Relaxed point defects in Ag2Ga2SeS3 (C2)

Each is one defect in a periodic cell, named by the atoms that it adds and removes. Nearby atoms may have rearranged, and its site needn't be the most stable one. Unless it was free, the lattice is the bulk crystal's, which may come from another functional.

Li in place of one Ga atom (Ag12Ga11LiS18Se6), loosely relaxed in r2SCAN:
48
Lattice="3.2289 -8.6473 5.1321 3.2289 8.6473 5.1321 -5.5389 0 10.3587" pbc="T T T"
Li 0.871 2.606 2.46
S 1.18 -1.532 3.621
S 1.016 4.38 3.828
Ag -0.62 -0.479 4.894
Se 2.757 -5.016 5.593
Ag 1.135 -2.88 5.739
Ag 1.299 2.862 5.788
S -0.604 1.356 6.624
S 1.846 -6.585 6.995
Ga 3.636 -0.165 7.005
Ga 3.709 5.7 7.098
S 1.779 -1.326 7.652
S 1.862 4.508 7.718
Ga -0.038 -5.713 8.137
Ga -0.019 -0.085 8.333
Ga 0.003 5.663 8.348
S 4.156 1.227 8.732
S -1.697 -1.558 8.837
S -1.693 4.167 8.797
Ag 2.36 2.834 9.523
Ag 2.42 -2.732 9.63
Ag -3.404 0.09 9.636
Se 0.495 -4.558 10.196
Se 0.432 1.214 10.293
Se 0.275 7.046 10.318
Ag 4.523 -0.127 10.901
Ag -1.474 -2.942 10.995
Ag -1.522 2.968 11.068
S 2.431 4.324 11.654
S 2.68 -1.517 11.812
S -3.191 1.262 11.807
S -3.337 -4.43 11.969
Ga 0.864 -5.859 12.192
Ga 0.949 -0.092 12.233
Ga 0.773 5.74 12.289
S -0.978 -7.011 12.948
S -0.794 -1.407 12.921
S -0.965 4.477 13.011
Ga -2.608 -0.101 13.425
Ga -2.922 -5.951 13.634
Ga -2.812 5.673 13.707
S 1.608 1.387 13.87
Ag 0.064 -2.697 14.893
Ag -0.239 2.879 14.895
Se -2.257 1.193 15.439
Se -2.141 7.073 15.533
Ag 1.542 0.162 16.14
S -0.137 -1.579 17.048

Li in place of one Ga atom (Ag12Ga11LiS18Se6, charge +2, atomic moments summing to 1.5 μB), loosely relaxed in r2SCAN:
48
Lattice="3.2289 -8.6473 5.1321 3.2289 8.6473 5.1321 -5.5389 0 10.3587" pbc="T T T"
S -0.273 1.083 2.273
S 1.096 -1.813 3.806
S 1.051 4.354 3.836
Ag -0.646 -0.117 4.463
Se 3.187 1.202 5.106
Ag 1.242 2.881 5.839
Ag 1.337 -3.049 5.994
S -0.638 1.34 6.585
Li 3.856 -5.432 7.098
Ga 3.664 -0.066 7.111
Ga 3.705 5.565 7.098
S 1.805 -1.27 7.728
S 1.814 4.47 7.743
Ga -0.063 -0.082 8.292
Ga 0.001 5.75 8.286
Ga -0.718 -5.516 8.595
S -1.74 -1.556 8.81
S 4.256 1.385 8.797
Ag 2.316 2.81 9.603
Ag 2.672 -2.607 9.693
Ag -3.468 0.023 9.716
Se 0.594 -4.508 10.226
Se 0.275 1.25 10.29
Se 0.451 7.085 10.256
Ag -1.283 3.267 10.793
Ag -1.467 -2.981 10.946
Ag 4.606 -0.056 10.872
S 2.666 -1.342 11.807
S 2.507 4.214 11.781
S -3.83 1.065 12.03
Ga 0.888 -5.849 12.22
Ga 0.812 -0.051 12.221
Ga 0.826 5.753 12.204
S -0.965 -1.343 12.827
S -0.972 4.49 12.888
S -0.908 -7.025 12.978
Ga -2.809 -5.795 13.489
Ga -2.818 5.677 13.631
Ga -2.801 -0.295 13.651
S 1.439 -4.268 13.801
S 1.494 1.201 14.054
Ag -0.332 2.807 14.688
Ag -0.377 -2.764 14.854
Se -2.299 -4.469 15.356
Se -2.157 6.997 15.541
Ag 1.704 -0.034 16.33
S -0.153 4.157 16.838
S -0.165 -1.533 17.042

Li in place of one Ga atom (Ag12Ga11LiS18Se6, charge +4), loosely relaxed in r2SCAN:
48
Lattice="3.2289 -8.6473 5.1321 3.2289 8.6473 5.1321 -5.5389 0 10.3587" pbc="T T T"
Li 0.588 2.222 2.389
S 1.05 -1.553 3.648
Ag -0.864 0.007 4.396
Se 3.148 1.247 5.066
Se 3.188 7.023 5.097
Ag 1.32 -2.821 5.777
Se 3.48 -4.25 6.182
Ag 1.278 2.589 6.303
S -0.715 1.225 6.635
Ga 3.61 -0.064 7.029
Ga 3.668 5.694 7.068
S 1.642 -7.22 7.657
S 1.835 -1.323 7.747
S 1.811 4.513 7.676
Ga -0.061 -5.912 8.273
S 4.133 -4.129 8.301
Ga -0.071 -0.159 8.343
Ga -0.031 5.707 8.382
S 4.235 1.393 8.723
S -1.764 -1.631 8.818
S -1.751 4.237 8.851
Ag 2.384 2.928 9.599
Ag 2.501 -2.825 9.731
Ag -3.484 -0.138 9.817
Se 0.558 -4.574 10.231
Se 0.48 1.18 10.273
Se 0.44 7.031 10.319
Ag 4.374 -0.023 10.873
Ag -1.487 2.801 10.898
Ag -1.29 -2.839 10.96
S 2.681 4.252 11.725
S -3.273 -4.284 11.78
S 2.61 -1.512 11.808
S -3.133 1.204 11.793
Ga 0.917 -5.833 12.242
Ga 0.901 5.611 12.219
Ga 0.862 -0.081 12.316
S -0.991 4.441 12.818
S -0.877 -7.054 13.032
S -0.827 -1.461 13.018
Ga -2.702 5.844 13.4
Ga -2.686 -0.205 13.478
S 1.355 1.44 13.961
Ag -0.473 2.96 14.832
Ag -0.364 -2.951 15.008
Ag 1.837 0.188 16.082
S -0.032 -1.299 16.889
Ga 0.339 2.515 18.063

Li in place of one Ga atom (Ag12Ga11LiS18Se6, charge +1, atomic moments summing to 0.8 μB), relaxed in r2SCAN:
48
Lattice="3.2289 -8.6473 5.1321 3.2289 8.6473 5.1321 -5.5389 0 10.3587" pbc="T T T"
Li 0.877 2.584 2.504
S 1.169 -1.521 3.619
S 1.055 4.384 3.874
Ag -0.627 -0.477 4.908
Se 2.775 -5.008 5.603
Ag 1.163 -2.866 5.743
Ag 1.311 2.871 5.831
S -0.593 1.357 6.629
S 1.862 -6.581 6.997
Ga 3.618 -0.152 7.023
Ga 3.723 5.692 7.102
S 1.775 -1.339 7.671
S 1.856 4.519 7.722
Ga -0.032 -5.712 8.131
Ga -0.046 -0.111 8.323
Ga -0.01 5.684 8.341
S 4.149 1.251 8.736
S -1.747 -1.558 8.825
S -1.702 4.182 8.802
Ag 2.351 2.854 9.534
Ag 2.419 -2.78 9.622
Ag -3.469 0.073 9.686
Se 0.486 -4.564 10.2
Se 0.449 1.197 10.281
Se 0.266 7.055 10.31
Ag 4.511 -0.108 10.894
Ag -1.481 -2.937 10.974
Ag -1.462 2.905 11.022
S 2.447 4.334 11.645
S 2.675 -1.516 11.781
S -3.152 1.265 11.808
S -3.329 -4.432 11.962
Ga 0.866 -5.86 12.198
Ga 0.954 -0.092 12.244
Ga 0.763 5.728 12.26
S -0.794 -1.412 12.899
S -0.971 -7.02 12.958
S -0.98 4.45 12.98
Ga -2.597 -0.12 13.445
Ga -2.907 -5.946 13.637
Ga -2.791 5.69 13.667
S 1.608 1.392 13.868
Ag 0.04 -2.682 14.877
Ag -0.216 2.892 14.899
Se -2.252 1.204 15.439
Se -2.162 7.07 15.534
Ag 1.526 0.176 16.141
S -0.159 -1.57 17.034

Li in place of one Ga atom (Ag12Ga11LiS18Se6, charge +3, atomic moments summing to 2.2 μB), relaxed in r2SCAN:
48
Lattice="3.2289 -8.6473 5.1321 3.2289 8.6473 5.1321 -5.5389 0 10.3587" pbc="T T T"
Li 0.846 2.137 3.114
S 1.08 -1.589 3.64
Ag -0.871 -0.064 4.287
Se 3.159 1.243 5.023
Se 3.173 7.026 5.103
Ag 1.365 -2.903 5.747
Se 3.493 -4.398 6.238
Ag 1.304 2.59 6.288
S -0.728 1.246 6.574
Ga 3.574 -0.054 7.019
Ga 3.649 5.677 7.054
S 1.833 -7.029 7.639
S 1.799 -1.304 7.708
S 1.806 4.502 7.693
Ga -0.005 -5.91 8.276
S 4.127 -4.106 8.335
Ga -0.088 -0.116 8.304
Ga -0.06 5.703 8.341
S 4.224 1.393 8.7
S -1.788 -1.578 8.773
S -1.76 4.223 8.824
Ag 2.366 2.913 9.616
Ag 2.408 -2.814 9.681
Ag -3.502 -0.104 9.841
Se 0.499 -4.561 10.243
Se 0.433 1.187 10.27
Se 0.399 7.019 10.281
Ag -1.33 -2.784 10.91
Ag -1.555 2.806 10.938
Ag 4.458 0.077 10.951
S 2.676 4.252 11.735
S -3.273 -4.283 11.763
S 2.651 -1.497 11.769
S -3.246 1.244 11.844
Ga 0.905 -5.838 12.229
Ga 0.9 5.635 12.185
Ga 0.897 -0.109 12.27
S -0.992 4.462 12.817
S -0.894 -7.074 12.998
S -0.808 -1.469 12.995
Ga -2.66 -0.232 13.429
Ga -2.7 5.859 13.395
S 1.417 1.419 13.902
Ag -0.414 2.959 14.809
Ag -0.406 -3.006 15.029
Ag 1.758 0.191 16.059
S -0.093 -1.323 16.872
Ga 0.321 2.495 18.014

Li in place of one Ga atom (Ag24Ga23LiS36Se12, charge -2), relaxed in r2SCAN:
96
Lattice="-8.7678 8.6473 5.2265 8.7678 8.6473 -5.2265 -6.4578 5.7649 -10.2643" pbc="T T T"
Ga -0.94 11.45 -12.257
Ga -0.934 17.099 -12.266
S 3.393 12.885 -11.851
S -2.629 9.992 -11.759
S -2.744 15.761 -11.768
Ag 1.524 14.477 -11.052
Ag -4.566 11.486 -10.93
Ag -4.556 17.335 -10.949
Se -6.437 9.825 -10.264
Se -0.427 12.763 -10.308
Ag 3.546 11.556 -9.69
Ag -2.474 8.632 -9.559
Ag -2.43 14.397 -9.628
S -4.244 7.062 -8.792
S 1.712 10.01 -8.818
S -4.267 12.886 -8.759
S -4.296 18.663 -8.791
Ga -0.025 11.444 -8.343
Ga -6.004 14.289 -8.316
Ga -6.006 20.128 -8.304
Li -6 8.504 -8.234
S -7.935 7.318 -7.676
S -1.86 10.273 -7.695
S -7.862 13.091 -7.714
S -1.829 16.016 -7.742
S -7.847 18.908 -7.671
Ga -3.641 5.674 -7.197
Ga 2.327 14.336 -7.162
Ga 2.303 8.568 -7.132
Ga -9.674 14.317 -7.051
Ga -3.692 17.202 -7.123
Ga -3.744 11.452 -7.01
S 0.583 7.127 -6.671
S 6.604 10.024 -6.745
S 0.616 12.891 -6.67
S -5.404 10.075 -6.59
S -11.408 12.887 -6.584
S -5.413 15.763 -6.641
Ag 4.778 11.555 -5.85
Ag -1.309 8.645 -5.821
Ag -7.211 11.557 -5.767
Ag -1.198 14.469 -5.832
Ag -7.246 17.325 -5.773
Ag -13.189 14.478 -5.702
Se -3.263 6.966 -5.173
Se 2.782 9.87 -5.172
Se -3.255 18.51 -5.154
Se -9.231 9.86 -5.117
Se -3.155 12.82 -5.104
Se -9.208 15.638 -5.096
Ag 6.762 8.708 -4.552
Ag 0.778 5.771 -4.505
Ag -5.198 8.718 -4.512
Ag 0.8 11.532 -4.501
Ag -5.179 14.424 -4.463
Ag -11.18 11.53 -4.421
S -1.077 4.229 -3.713
S 4.913 7.109 -3.684
S -7.019 7.132 -3.616
S -1.057 10.008 -3.646
S -7.027 12.895 -3.598
S -1.051 15.784 -3.637
Ga -2.764 5.689 -3.219
Ga -8.746 8.575 -3.164
Ga 3.201 8.55 -3.195
Ga -2.763 11.469 -3.167
Ga -2.766 17.234 -3.173
Ga -8.759 14.319 -3.136
S 1.36 7.338 -2.588
S 1.367 13.139 -2.606
S -4.617 16.017 -2.552
S -4.601 4.472 -2.547
S -4.592 10.251 -2.526
S -10.549 13.066 -2.49
Ga -0.485 8.542 -1.968
Ga -0.446 2.893 -1.942
Ga -6.438 11.455 -1.912
Ga -0.459 14.352 -1.94
S -2.201 7.112 -1.502
S -8.135 9.984 -1.451
S -2.163 12.893 -1.462
Ag -4.02 8.66 -0.626
Ag -10.005 11.475 -0.595
Ag -4.017 14.44 -0.647
Se -5.995 6.985 0.042
Se -0.034 9.852 -0.002
Se -0.007 15.679 -0.001
Se -5.991 12.766 0.057
Ag -1.923 5.659 0.645
Ag -7.954 8.665 0.74
Ag -1.975 11.542 0.709
S -3.827 10.011 1.543
S -3.837 4.209 1.565
Ga -5.52 5.665 2.003
Ga -5.548 11.453 2.036
S -7.396 10.258 2.622

Li in place of one Ga atom (Ag24Ga23LiS36Se12, charge -1, atomic moments summing to 0.8 μB), relaxed in r2SCAN:
96
Lattice="-8.7678 8.6473 5.2265 8.7678 8.6473 -5.2265 -6.4578 5.7649 -10.2643" pbc="T T T"
Ga -0.929 11.448 -12.257
Ga -0.933 17.104 -12.267
S 3.381 12.897 -11.857
S -2.634 9.998 -11.764
S -2.739 15.765 -11.771
Ag -4.592 11.451 -10.961
Ag 1.508 14.48 -11.048
Ag -4.557 17.331 -10.943
Se -0.427 12.762 -10.307
Ag 3.555 11.552 -9.704
Ag -2.435 8.621 -9.583
Ag -2.438 14.389 -9.638
S -4.229 7.086 -8.807
S 1.725 10.003 -8.821
S -4.272 12.863 -8.779
S -4.283 18.662 -8.79
Ga -0.009 11.437 -8.344
Ga -5.994 14.283 -8.315
Ga -6 20.119 -8.304
Li -6.006 8.507 -8.236
S -1.825 16.008 -7.752
S -7.936 7.314 -7.682
S -1.85 10.262 -7.707
S -7.854 13.08 -7.696
S -7.843 18.899 -7.674
Ga -3.656 5.68 -7.204
Ga 2.329 14.331 -7.168
Ga 2.314 8.561 -7.134
Ga -3.684 17.197 -7.121
Ga -3.717 11.457 -7.023
Ga -9.678 14.311 -7.05
S 0.592 7.12 -6.666
S 6.604 10.018 -6.735
S 0.617 12.891 -6.673
S -5.38 10.067 -6.587
S -11.416 12.885 -6.587
S -5.403 15.751 -6.639
Ag 4.776 11.55 -5.851
Ag -1.289 8.645 -5.835
Ag -7.177 11.537 -5.765
Ag -1.199 14.469 -5.834
Ag -7.226 17.323 -5.777
Ag -13.194 14.458 -5.686
Se -3.258 6.981 -5.184
Se 2.784 9.867 -5.174
Se -3.245 18.508 -5.152
Se -9.214 9.867 -5.123
Se -3.151 12.811 -5.108
Se -9.195 15.633 -5.099
Ag 0.785 5.768 -4.504
Ag -5.181 8.715 -4.52
Ag 6.77 8.685 -4.543
Ag 0.8 11.526 -4.512
Ag -5.175 14.412 -4.461
Ag -11.165 11.53 -4.425
S -1.079 4.234 -3.721
S 4.921 7.107 -3.685
S -1.052 9.993 -3.654
S -7.007 7.14 -3.625
S -7.029 12.888 -3.603
S -1.039 15.786 -3.641
Ga -2.772 5.685 -3.227
Ga -8.747 8.575 -3.165
Ga 3.209 8.553 -3.197
Ga -2.751 11.462 -3.173
Ga -2.763 17.226 -3.171
Ga -8.759 14.319 -3.132
S -4.598 4.466 -2.552
S 1.372 7.331 -2.588
S 1.375 13.127 -2.612
S -4.611 16.003 -2.552
S -4.592 10.245 -2.54
S -10.558 13.076 -2.494
Ga -0.459 2.883 -1.957
Ga -0.463 8.549 -1.969
Ga -0.452 14.343 -1.953
Ga -6.44 11.45 -1.914
S -2.193 7.114 -1.511
S -2.16 12.887 -1.469
S -8.134 9.98 -1.449
Ag -4.009 8.669 -0.637
Ag -10.004 11.474 -0.609
Ag -4.015 14.433 -0.643
Se -0.032 4.087 -0.011
Se -5.986 6.99 0.031
Se -0.035 9.848 0.004
Se -0.007 15.673 -0.004
Se -5.989 12.764 0.052
Ag -1.956 5.719 0.621
Ag -7.939 8.671 0.75
Ag -1.978 11.54 0.703
S -3.827 10.003 1.538
S -3.82 4.216 1.556
Ga -5.522 5.662 1.992
Ga -5.547 11.451 2.03
S -7.393 10.263 2.641

Ni in place of one Ga atom (Ag12Ga11NiS18Se6, charge -1, atomic moments summing to 1.8 μB), loosely relaxed in r2SCAN:
48
Lattice="3.2289 -8.6473 5.1321 3.2289 8.6473 5.1321 -5.5389 0 10.3587" pbc="T T T"
S 1.053 -1.538 3.657
Ag -0.827 0.056 4.407
Se 3.23 7.006 5.14
Se 3.239 -4.654 5.207
Ag 1.325 -2.941 5.761
Ag 1.253 2.923 5.774
S -0.592 1.347 6.649
Ga 3.686 -0.093 7.068
Ga 3.681 5.686 7.095
Ni 3.838 -5.865 7.202
S 1.917 -6.975 7.689
S 1.837 -1.306 7.69
S 1.842 4.457 7.73
Ga 0.066 -5.872 8.341
Ga 0.005 -0.097 8.332
Ga -0.008 5.661 8.362
S 4.219 -4.347 8.798
S -1.691 -1.562 8.82
S 4.291 1.325 8.765
S -1.724 4.224 8.845
Ag -3.521 -0.025 9.642
Ag 2.472 2.88 9.644
Ag 2.43 -2.821 9.66
Se 0.454 -4.539 10.323
Se 0.459 1.214 10.309
Se 0.479 6.985 10.309
Ag -1.523 -2.884 11.023
Ag 4.5 0.058 11.017
Ag -1.574 2.82 11.029
S 2.644 -1.516 11.822
S -3.41 1.27 11.788
S 2.637 4.236 11.8
Ga 0.92 -5.859 12.274
Ga 0.919 -0.083 12.29
Ga 0.91 5.654 12.267
S -0.926 -7.07 12.874
S -0.905 -1.313 12.923
S -0.956 4.475 12.888
Ga -2.775 -0.089 13.472
Ga -2.754 -5.841 13.572
Ga -2.822 5.674 13.565
S 1.525 1.369 13.959
Ag -0.452 -2.946 14.822
Ag -0.352 2.9 14.794
Se -2.326 1.216 15.463
Ag 1.711 -0.014 16.112
S -0.14 -1.539 16.966
S -0.153 4.223 16.986

Ni in place of one Ga atom (Ag12Ga11NiS18Se6, charge +1, atomic moments summing to 3.3 μB), relaxed in r2SCAN:
48
Lattice="3.2289 -8.6473 5.1321 3.2289 8.6473 5.1321 -5.5389 0 10.3587" pbc="T T T"
S 1.029 4.201 3.56
S 1.057 -1.535 3.656
Ag -0.807 0.023 4.461
Se 3.209 1.236 5.142
Se 3.266 -4.598 5.199
Ag 1.263 2.966 5.737
Ag 1.325 -2.896 5.774
S -0.568 1.356 6.647
Ni 3.696 -5.905 7.11
Ga 3.678 -0.091 7.115
Ga 3.691 5.664 7.096
S 1.888 -7.028 7.722
S 1.858 -1.332 7.748
S 1.837 4.447 7.714
Ga 0.01 -5.865 8.333
Ga 0.005 -0.106 8.331
Ga -0.002 5.668 8.363
S -1.73 -1.531 8.818
S 4.275 1.353 8.811
S -1.733 4.235 8.846
Ag 2.412 2.885 9.642
Ag 2.49 -2.938 9.658
Ag -3.552 0.025 9.725
Se 0.464 -4.553 10.311
Se 0.436 1.211 10.308
Se 0.458 7.002 10.306
Ag -1.512 -2.879 10.972
Ag 4.503 0.032 10.996
Ag -1.56 2.827 11.006
S 2.655 -1.531 11.793
S 2.664 4.249 11.776
S -3.409 1.355 11.86
Ga 0.928 -5.868 12.283
Ga 0.921 -0.098 12.275
Ga 0.917 5.673 12.255
S -0.921 -7.07 12.922
S -0.923 -1.316 12.9
S -0.932 4.446 12.875
Ga -2.756 -0.084 13.527
Ga -2.783 5.659 13.516
Ga -2.768 -5.84 13.555
S 1.508 1.357 13.954
Ag -0.384 -2.887 14.828
Ag -0.351 2.893 14.804
Se -2.311 6.974 15.487
Ag 1.702 0.027 16.125
S -0.135 -1.521 16.968
S -0.13 4.227 16.982

Ni in place of one Ga atom (Ag12Ga11NiS18Se6, charge +3, atomic moments summing to 1.7 μB), loosely relaxed in r2SCAN:
48
Lattice="3.2289 -8.6473 5.1321 3.2289 8.6473 5.1321 -5.5389 0 10.3587" pbc="T T T"
S 1.03 4.185 3.582
S 1.037 -1.523 3.667
Ag -0.83 0.034 4.444
Se 3.231 1.252 5.149
Se 3.274 -4.613 5.236
Ag 1.368 -2.875 5.753
Ag 1.281 2.949 5.751
S -0.571 1.355 6.634
Ni 3.73 -5.891 7.135
Ga 3.68 -0.086 7.129
Ga 3.682 5.655 7.109
S 1.926 -7.005 7.706
S 1.815 4.44 7.719
S 1.864 -1.347 7.75
Ga 0.019 -5.825 8.316
Ga -0.005 -0.114 8.328
Ga -0.037 5.664 8.351
S -1.749 -1.53 8.827
S 4.266 1.344 8.845
S -1.786 4.239 8.854
Ag 2.496 -2.954 9.64
Ag 2.414 2.891 9.645
Ag -3.561 0.027 9.752
Se 0.461 -4.536 10.31
Se 0.438 1.221 10.298
Se 0.437 7.009 10.297
Ag -1.513 -2.879 10.957
Ag 4.525 0.014 11.032
Ag -1.533 2.816 10.982
S 2.679 4.274 11.749
S 2.659 -1.529 11.768
S -3.406 1.386 11.851
Ga 0.908 -5.882 12.28
Ga 0.923 -0.098 12.262
Ga 0.911 5.674 12.253
S -0.935 -7.111 12.916
S -0.935 -1.312 12.885
S -0.925 4.421 12.877
Ga -2.762 -0.075 13.546
Ga -2.759 5.656 13.518
Ga -2.769 -5.872 13.563
S 1.53 1.365 13.942
Ag -0.436 -2.879 14.822
Ag -0.306 2.901 14.823
Se -2.305 6.974 15.494
Ag 1.67 0.02 16.081
S -0.132 -1.534 16.957
S -0.119 4.226 17.005

Ni in place of one Ga atom (Ag12Ga11NiS18Se6, charge -3), relaxed in r2SCAN:
48
Lattice="3.2289 -8.6473 5.1321 3.2289 8.6473 5.1321 -5.5389 0 10.3587" pbc="T T T"
S 1.027 -1.526 3.678
Ag -0.804 0.142 4.456
Se 3.211 1.145 5.109
Se 3.266 -4.701 5.285
Ag 1.333 -3.019 5.736
Ag 1.289 2.911 5.707
S -0.562 1.366 6.698
Ga 3.694 -0.112 7.084
Ga 3.677 5.724 7.1
Ni 3.663 -5.929 7.24
S 1.858 -7.044 7.68
S 1.828 -1.349 7.686
S 1.843 4.461 7.712
Ga 0.032 -5.998 8.369
Ga 0.023 -0.122 8.351
Ga -0.005 5.648 8.387
S 4.2 -4.456 8.72
S -1.734 -1.52 8.84
S 4.297 1.344 8.751
S -1.722 4.219 8.882
Ag 2.577 -2.814 9.66
Ag 2.526 2.968 9.658
Ag -3.441 0.163 9.802
Se 0.519 -4.575 10.31
Se 0.565 1.181 10.311
Se 0.512 6.971 10.33
Ag -1.466 -2.954 10.961
Ag 4.533 0.018 10.96
Ag -1.523 2.714 10.992
S 2.641 -1.539 11.851
S -3.439 1.429 11.939
S 2.628 4.223 11.874
Ga 0.92 -5.851 12.299
Ga 0.905 -0.119 12.323
Ga 0.895 5.637 12.304
S -0.922 -7.065 12.89
S -0.897 -1.382 12.898
S -0.977 4.469 12.852
Ga -2.777 -0.104 13.403
Ga -2.74 -5.763 13.607
Ga -2.882 5.614 13.621
S 1.389 1.353 14.006
Ag -0.474 2.957 14.817
Ag -0.533 -2.947 14.868
Se -2.234 7.038 15.494
Ag 1.745 -0.032 16.12
S -0.117 -1.541 17.003
S -0.163 4.257 16.965

Ni in place of one Ga atom (Ag12Ga11NiS18Se6, charge -2, atomic moments summing to 1 μB), loosely relaxed in r2SCAN:
48
Lattice="3.2289 -8.6473 5.1321 3.2289 8.6473 5.1321 -5.5389 0 10.3587" pbc="T T T"
S 0.994 4.219 3.647
S 1.051 -1.519 3.652
Ag -0.823 0.098 4.399
Se 3.211 1.184 5.115
Se 3.227 7.018 5.139
Se 3.193 -4.663 5.202
Ag 1.291 -2.972 5.747
Ag 1.265 2.924 5.767
S -0.586 1.351 6.662
Ga 3.689 -0.113 7.073
Ga 3.678 5.708 7.096
Ni 3.799 -5.896 7.159
S 1.896 -6.957 7.689
S 1.825 -1.325 7.683
S 1.849 4.465 7.74
Ga 0.01 -0.104 8.335
Ga 0.044 -5.911 8.353
Ga -0.006 5.66 8.365
S 4.296 1.328 8.747
S -1.705 -1.551 8.822
S -1.713 4.215 8.853
Ag 2.483 -2.846 9.637
Ag 2.488 2.887 9.644
Ag -3.504 0.016 9.698
Se 0.461 -4.547 10.322
Se 0.479 1.201 10.313
Se 0.494 6.989 10.31
Ag -1.514 -2.899 11.008
Ag 4.505 0.084 11.009
Ag -1.573 2.815 11.042
S 2.652 -1.53 11.812
S -3.396 1.291 11.843
S 2.61 4.224 11.823
Ga 0.915 -5.861 12.28
Ga 0.917 -0.111 12.294
Ga 0.896 5.653 12.276
S -0.93 -7.066 12.884
S -0.879 -1.364 12.932
S -0.971 4.489 12.887
Ga -2.743 -0.1 13.455
Ga -2.763 -5.794 13.559
Ga -2.873 5.637 13.6
S 1.485 1.348 13.972
Ag -0.485 -2.993 14.849
Ag -0.394 2.894 14.781
Ag 1.721 -0.028 16.129
S -0.177 4.237 16.939
S -0.134 -1.556 16.982

Ni in place of one Ga atom (Ag12Ga11NiS18Se6, atomic moments summing to 2.5 μB), relaxed in r2SCAN:
48
Lattice="3.2289 -8.6473 5.1321 3.2289 8.6473 5.1321 -5.5389 0 10.3587" pbc="T T T"
S 1.05 -1.529 3.647
S 1.037 4.203 3.573
Ag -0.828 0.033 4.441
Se 3.211 1.228 5.143
Se 3.222 6.983 5.126
Se 3.251 -4.607 5.197
Ag 1.323 -2.897 5.767
Ag 1.248 2.955 5.762
S -0.579 1.348 6.652
Ni 3.715 -5.9 7.121
Ga 3.688 -0.094 7.098
Ga 3.684 5.675 7.091
S 1.882 -7.012 7.711
S 1.854 -1.325 7.727
S 1.835 4.457 7.72
Ga 0.017 -5.862 8.336
Ga 0.004 -0.106 8.334
Ga -0.01 5.664 8.363
S -1.725 -1.53 8.834
S 4.286 1.333 8.797
S -1.735 4.229 8.845
Ag 2.478 -2.919 9.635
Ag 2.46 2.9 9.647
Ag -3.558 0.031 9.716
Se 0.469 -4.554 10.314
Se 0.472 1.213 10.299
Se 0.46 6.995 10.311
Ag -1.499 -2.897 10.998
Ag 4.494 0.023 11.017
Ag -1.513 2.82 11.01
S 2.641 -1.543 11.793
S 2.654 4.258 11.797
S -3.39 1.361 11.859
Ga 0.923 -5.869 12.28
Ga 0.921 -0.098 12.27
Ga 0.917 5.676 12.273
S -0.928 -7.066 12.906
S -0.925 -1.303 12.901
S -0.929 4.459 12.884
Ga -2.765 -0.074 13.522
Ga -2.789 5.658 13.523
Ga -2.772 -5.846 13.56
S 1.512 1.353 13.949
Ag -0.416 -2.906 14.808
Ag -0.354 2.891 14.803
Ag 1.702 0.014 16.123
S -0.136 -1.534 16.962
S -0.138 4.229 16.985

Ni in place of one Ga atom (Ag12Ga11NiS18Se6, charge +2, atomic moments summing to 0.9 μB), loosely relaxed in r2SCAN:
48
Lattice="3.2289 -8.6473 5.1321 3.2289 8.6473 5.1321 -5.5389 0 10.3587" pbc="T T T"
S 1.043 4.192 3.602
S 1.036 -1.513 3.663
Ag -0.841 0.047 4.431
Se 3.229 6.984 5.148
Se 3.267 -4.63 5.248
Ag 1.373 -2.873 5.749
Ag 1.28 2.939 5.774
S -0.57 1.351 6.643
Ga 3.686 -0.076 7.127
Ga 3.686 5.659 7.112
Ni 3.764 -5.883 7.158
S 1.936 -6.978 7.699
S 1.865 -1.339 7.741
S 1.816 4.451 7.724
Ga 0.031 -5.82 8.319
Ga -0.007 -0.118 8.335
Ga -0.038 5.667 8.353
S -1.753 -1.527 8.832
S 4.285 1.327 8.844
S -1.787 4.24 8.853
Ag 2.477 -2.947 9.628
Ag 2.454 2.909 9.653
Ag -3.575 0.029 9.763
Se 0.462 -4.54 10.317
Se 0.47 1.222 10.291
Se 0.437 7.01 10.297
Ag -1.505 -2.885 10.976
Ag -1.487 2.812 10.978
Ag 4.508 0.009 11.078
S 2.644 -1.537 11.77
S 2.678 4.287 11.773
S -3.381 1.396 11.852
Ga 0.913 -5.879 12.28
Ga 0.927 -0.09 12.263
Ga 0.911 5.678 12.257
S -0.928 -7.106 12.915
S -0.928 -1.299 12.892
S -0.923 4.433 12.884
Ga -2.762 -0.068 13.543
Ga -2.751 5.663 13.53
Ga -2.768 -5.885 13.572
S 1.547 1.362 13.945
Ag -0.462 -2.892 14.819
Ag -0.293 2.906 14.824
Se -2.297 1.247 15.507
Ag 1.667 0.016 16.099
S -0.142 -1.543 16.963
S -0.114 4.229 17.019
